Relaxed structures: I4/mmm ZrAl3(001) on Fm-3m LaSb(100)

5 cells of ZrAl3(001) on 4 of LaSb(100), with [120] along [011]; the film is strained by +3.5% and +3.5% in the plane and −2.0% along its normal. The learned potential PET-MAD placed the film on the substrate, for up to three pairs of terminations. DFT then relaxed up to 6 Å on each side of the interface, with the rest of the substrate held and the rest of the film rigid, and the same atoms of each slab alone.

The interface (60 Al, 16 La, 16 Sb and 20 Zr atoms), relaxed in r2SCAN+rVV10:
112
Lattice="9.2471 0 0 0 9.2471 0 0 0 40.32" pbc="T T F"
Sb 4.62 0.015 6.631
Sb 9.243 0.015 6.631
Sb 4.62 4.638 6.631
Sb 9.243 4.638 6.631
La 2.312 2.329 6.792
La 6.935 2.329 6.792
La 2.312 6.953 6.792
La 6.935 6.953 6.792
La 0.005 0.013 9.92
La 4.628 0.013 9.92
La 0.005 4.637 9.92
La 4.628 4.637 9.92
Sb 2.307 2.323 9.95
Sb 6.931 2.323 9.95
Sb 2.307 6.946 9.95
Sb 6.931 6.946 9.95
Sb 4.632 0.008 13.137
Sb 0.009 4.632 13.137
Sb 4.632 4.632 13.13
Sb 0.008 0.009 13.224
La 2.313 2.321 13.206
La 6.942 2.314 13.206
La 6.95 6.944 13.206
La 2.318 6.951 13.206
La 4.64 0.005 16.293
La 0.016 4.629 16.293
La 4.64 4.628 16.332
La 0.016 0.005 16.532
Sb 2.33 2.346 16.542
Sb 6.924 2.318 16.54
Sb 2.357 6.939 16.542
Sb 6.951 6.913 16.54
Al 2.079 0.926 19.006
Al 8.343 2.062 19.006
Al 0.941 7.19 19.006
Al 7.208 8.329 19.006
Al 5.54 2.845 19.078
Al 2.861 3.729 19.079
Al 6.426 5.523 19.078
Al 3.747 6.408 19.079
Al 4.643 0.003 19.308
Al 0.019 4.627 19.309
Zr 0.02 0.003 20.951
Al 6.488 0.942 21.119
Al 0.959 2.782 21.119
Al 8.328 6.471 21.119
Al 2.799 8.31 21.119
Zr 3.713 1.876 21.233
Zr 7.394 3.695 21.233
Al 4.644 4.627 21.208
Zr 1.893 5.556 21.233
Zr 5.574 7.377 21.233
Al 4.644 0.003 23.219
Al 1.849 0.906 23.175
Al 8.364 1.831 23.176
Al 5.573 2.766 23.224
Al 2.784 3.697 23.224
Al 0.021 4.626 23.219
Al 6.505 5.555 23.224
Al 3.716 6.487 23.224
Al 0.925 7.421 23.175
Al 7.44 8.346 23.175
Zr 0.021 0.003 25.186
Zr 3.72 1.852 25.186
Zr 7.419 3.701 25.186
Zr 1.871 5.551 25.186
Zr 5.569 7.4 25.186
Al 6.494 0.927 25.323
Al 0.946 2.777 25.323
Al 4.644 4.626 25.323
Al 8.343 6.476 25.323
Al 2.795 8.325 25.323
Al 4.644 0.004 27.41
Al 1.873 0.929 27.409
Al 8.343 1.853 27.41
Al 5.571 2.778 27.409
Al 2.795 3.703 27.41
Al 0.023 4.627 27.409
Al 6.494 5.552 27.41
Al 3.722 6.477 27.409
Al 0.945 7.402 27.41
Al 7.421 8.326 27.409
Al 0.024 0.005 29.44
Al 3.723 1.854 29.44
Al 7.421 3.704 29.44
Al 1.873 5.553 29.44
Al 5.572 7.402 29.44
Zr 6.497 0.929 29.63
Zr 0.949 2.778 29.63
Zr 4.648 4.628 29.63
Zr 8.347 6.477 29.63
Zr 2.798 8.327 29.63
Al 4.644 0.009 31.613
Al 1.872 0.934 31.613
Al 8.343 1.859 31.613
Al 5.571 2.784 31.613
Al 2.795 3.708 31.613
Al 0.022 4.633 31.613
Al 6.493 5.557 31.613
Al 3.721 6.482 31.613
Al 0.945 7.407 31.613
Al 7.42 8.332 31.613
Zr 6.492 0.931 33.532
Zr 0.943 2.78 33.532
Zr 4.642 4.63 33.532
Zr 8.341 6.479 33.532
Zr 2.793 8.329 33.532
Al 0.018 0.011 33.716
Al 3.717 1.86 33.716
Al 7.416 3.71 33.716
Al 1.868 5.559 33.716
Al 5.566 7.408 33.716

The strained slab of I4/mmm ZrAl3(001) alone (60 Al and 20 Zr atoms), relaxed in r2SCAN+rVV10:
80
Lattice="9.2471 0 0 0 9.2471 0 0 0 28" pbc="T T F"
Al 4.649 0.001 6.667
Al 1.875 0.926 6.667
Al 8.348 1.851 6.667
Al 5.574 2.776 6.667
Al 2.8 3.7 6.667
Al 0.025 4.625 6.667
Al 6.498 5.55 6.667
Al 3.725 6.475 6.667
Al 0.95 7.399 6.667
Al 7.423 8.324 6.667
Al 6.499 0.926 8.728
Al 0.951 2.776 8.728
Al 4.65 4.625 8.728
Al 8.348 6.474 8.728
Al 2.8 8.324 8.728
Zr 0.026 0.002 8.787
Zr 3.725 1.851 8.787
Zr 7.424 3.7 8.787
Zr 1.876 5.55 8.787
Zr 5.574 7.399 8.787
Al 4.65 0.001 10.806
Al 1.876 0.926 10.806
Al 8.349 1.851 10.806
Al 5.575 2.776 10.806
Al 2.801 3.7 10.806
Al 0.027 4.625 10.806
Al 6.5 5.55 10.806
Al 3.726 6.474 10.806
Al 0.952 7.399 10.806
Al 7.424 8.324 10.806
Zr 0.028 0.001 12.783
Zr 3.727 1.851 12.783
Zr 7.425 3.7 12.783
Zr 1.877 5.55 12.783
Zr 5.576 7.399 12.783
Al 6.5 0.926 12.921
Al 0.952 2.776 12.921
Al 4.651 4.625 12.921
Al 8.35 6.474 12.921
Al 2.802 8.324 12.921
Al 4.651 0.003 15.008
Al 1.879 0.927 15.007
Al 8.35 1.852 15.008
Al 5.578 2.777 15.007
Al 2.802 3.701 15.008
Al 0.03 4.626 15.007
Al 6.5 5.551 15.008
Al 3.729 6.476 15.007
Al 0.952 7.4 15.008
Al 7.427 8.325 15.007
Al 0.03 0.004 17.037
Al 3.729 1.853 17.037
Al 7.428 3.702 17.037
Al 1.88 5.552 17.037
Al 5.579 7.401 17.037
Zr 6.504 0.928 17.227
Zr 0.956 2.777 17.227
Zr 4.654 4.627 17.227
Zr 8.353 6.476 17.227
Zr 2.805 8.325 17.227
Al 4.651 0.008 19.21
Al 1.878 0.933 19.21
Al 8.349 1.857 19.21
Al 5.577 2.782 19.21
Al 2.801 3.707 19.21
Al 0.029 4.632 19.21
Al 6.5 5.556 19.21
Al 3.728 6.481 19.21
Al 0.952 7.405 19.21
Al 7.427 8.33 19.21
Zr 6.498 0.929 21.129
Zr 0.95 2.779 21.129
Zr 4.649 4.628 21.129
Zr 8.348 6.478 21.129
Zr 2.799 8.327 21.129
Al 0.025 0.009 21.313
Al 3.724 1.859 21.313
Al 7.423 3.708 21.313
Al 1.874 5.558 21.313
Al 5.573 7.407 21.313

The interface (60 Al, 16 La, 16 Sb and 20 Zr atoms), relaxed in r2SCAN+rVV10:
112
Lattice="9.2471 0 0 0 9.2471 0 0 0 40.32" pbc="T T F"
Sb 4.62 0.015 6.578
Sb 9.243 0.015 6.578
Sb 4.62 4.638 6.578
Sb 9.243 4.638 6.578
La 2.312 2.329 6.739
La 6.935 2.329 6.739
La 2.312 6.953 6.739
La 6.935 6.953 6.739
La 0.005 0.013 9.867
La 4.628 0.013 9.867
Sb 2.307 2.323 9.897
Sb 6.931 2.323 9.897
La 0.005 4.637 9.867
La 4.628 4.637 9.867
Sb 2.307 6.946 9.897
Sb 6.931 6.946 9.897
Sb 0.001 0.026 13.12
Sb 4.664 0.013 13.119
La 6.949 2.314 13.128
Sb 4.652 4.603 13.113
Sb 9.24 4.609 13.114
La 2.327 6.938 13.087
La 2.33 2.311 13.152
La 6.952 6.935 13.153
Sb 2.339 6.926 16.233
La 0.18 4.609 16.279
La 4.646 4.762 16.28
La 0.028 9.095 16.291
La 4.512 9.227 16.292
Sb 2.349 2.297 16.789
Sb 6.982 6.912 16.788
Sb 6.934 2.309 16.961
Zr 2.396 6.904 19.191
Al 3.347 0.374 19.312
Zr 0.557 1.418 19.3
Zr 4.27 3.126 19.273
Al 1.459 4.182 19.281
Zr 7.877 5.052 19.29
Al 5.119 5.963 19.293
Al 8.926 7.85 19.299
Zr 6.17 8.767 19.282
Al 7.037 2.278 19.651
Al 7.992 0.372 21.313
Al 5.124 1.316 21.31
Al 2.407 2.281 21.258
Al 8.937 3.248 21.309
Al 6.059 4.185 21.307
Al 3.31 5.051 21.252
Al 0.555 5.994 21.258
Al 7.024 6.905 21.258
Al 4.253 7.808 21.258
Al 1.496 8.748 21.264
Zr 0.569 1.359 23.261
Zr 4.235 3.202 23.261
Zr 7.947 5.07 23.259
Zr 2.402 6.901 23.267
Zr 6.105 8.736 23.262
Al 3.33 0.421 23.428
Al 7.026 2.28 23.38
Al 1.476 4.138 23.429
Al 5.168 5.975 23.427
Al 8.885 7.83 23.43
Al 7.951 0.431 25.5
Al 5.175 1.355 25.501
Al 2.403 2.28 25.5
Al 8.873 3.205 25.501
Al 6.102 4.129 25.5
Al 3.325 5.054 25.501
Al 0.553 5.979 25.5
Al 7.024 6.903 25.501
Al 4.252 7.828 25.5
Al 1.476 8.753 25.501
Al 0.552 1.356 27.581
Al 4.25 3.206 27.581
Al 7.949 5.055 27.581
Al 2.401 6.904 27.581
Al 6.1 8.754 27.581
Zr 3.325 0.431 27.726
Zr 7.024 2.281 27.726
Zr 1.476 4.13 27.726
Zr 5.175 5.98 27.726
Zr 8.873 7.829 27.726
Al 7.944 0.432 29.698
Al 5.172 1.359 29.697
Al 2.395 2.281 29.698
Al 8.87 3.208 29.697
Al 6.094 4.131 29.698
Al 3.322 5.057 29.697
Al 0.546 5.98 29.698
Al 7.021 6.907 29.697
Al 4.245 7.83 29.698
Al 1.473 8.756 29.697
Zr 3.322 0.433 31.693
Zr 7.021 2.282 31.693
Zr 1.473 4.131 31.693
Zr 5.172 5.981 31.693
Zr 8.87 7.83 31.693
Al 0.545 1.357 31.795
Al 4.244 3.207 31.795
Al 7.943 5.056 31.795
Al 2.395 6.906 31.795
Al 6.094 8.755 31.795
Al 7.946 0.436 33.817
Al 5.171 1.357 33.818
Al 2.398 2.285 33.817
Al 8.87 3.207 33.818
Al 6.097 4.135 33.817
Al 3.322 5.056 33.818
Al 0.549 5.984 33.817
Al 7.021 6.906 33.818
Al 4.247 7.834 33.817
Al 1.473 8.755 33.818

The strained slab of I4/mmm ZrAl3(001) alone (60 Al and 20 Zr atoms), relaxed in r2SCAN+rVV10:
80
Lattice="9.2471 0 0 0 9.2471 0 0 0 28" pbc="T T F"
Al 3.332 0.429 6.662
Al 7.03 2.278 6.663
Al 1.482 4.128 6.662
Al 5.181 5.977 6.662
Al 8.88 7.826 6.662
Zr 0.558 1.353 6.847
Zr 4.256 3.203 6.847
Zr 7.955 5.052 6.847
Zr 2.407 6.901 6.847
Zr 6.106 8.751 6.847
Al 7.955 0.428 8.76
Al 5.181 1.352 8.76
Al 2.407 2.277 8.76
Al 8.88 3.202 8.76
Al 6.106 4.127 8.76
Al 3.332 5.051 8.76
Al 0.558 5.976 8.76
Al 7.03 6.901 8.76
Al 4.257 7.826 8.76
Al 1.482 8.75 8.76
Zr 0.557 1.352 10.752
Zr 4.256 3.202 10.752
Zr 7.955 5.051 10.752
Zr 2.407 6.901 10.752
Zr 6.106 8.75 10.752
Al 3.332 0.427 10.909
Al 7.03 2.277 10.909
Al 1.482 4.126 10.909
Al 5.181 5.976 10.909
Al 8.88 7.825 10.909
Al 7.957 0.426 12.994
Al 5.181 1.351 12.995
Al 2.409 2.276 12.994
Al 8.879 3.2 12.995
Al 6.108 4.125 12.994
Al 3.331 5.05 12.995
Al 0.559 5.974 12.994
Al 7.03 6.899 12.995
Al 4.258 7.824 12.994
Al 1.482 8.748 12.995
Al 0.557 1.352 15.075
Al 4.256 3.201 15.075
Al 7.955 5.051 15.075
Al 2.407 6.9 15.075
Al 6.106 8.749 15.075
Zr 3.331 0.427 15.22
Zr 7.03 2.276 15.22
Zr 1.482 4.126 15.22
Zr 5.181 5.975 15.22
Zr 8.879 7.825 15.22
Al 7.95 0.427 17.192
Al 5.178 1.354 17.192
Al 2.401 2.277 17.192
Al 8.876 3.204 17.192
Al 6.1 4.126 17.192
Al 3.328 5.053 17.192
Al 0.552 5.976 17.192
Al 7.027 6.902 17.192
Al 4.251 7.825 17.192
Al 1.479 8.752 17.192
Zr 3.328 0.428 19.188
Zr 7.027 2.278 19.188
Zr 1.479 4.127 19.188
Zr 5.178 5.977 19.188
Zr 8.876 7.826 19.188
Al 0.551 1.353 19.29
Al 4.25 3.203 19.29
Al 7.949 5.052 19.29
Al 2.401 6.901 19.29
Al 6.099 8.751 19.29
Al 7.952 0.432 21.312
Al 5.177 1.353 21.312
Al 2.404 2.281 21.312
Al 8.876 3.203 21.312
Al 6.103 4.13 21.312
Al 3.328 5.052 21.312
Al 0.554 5.98 21.312
Al 7.027 6.902 21.312
Al 4.253 7.829 21.312
Al 1.478 8.751 21.312
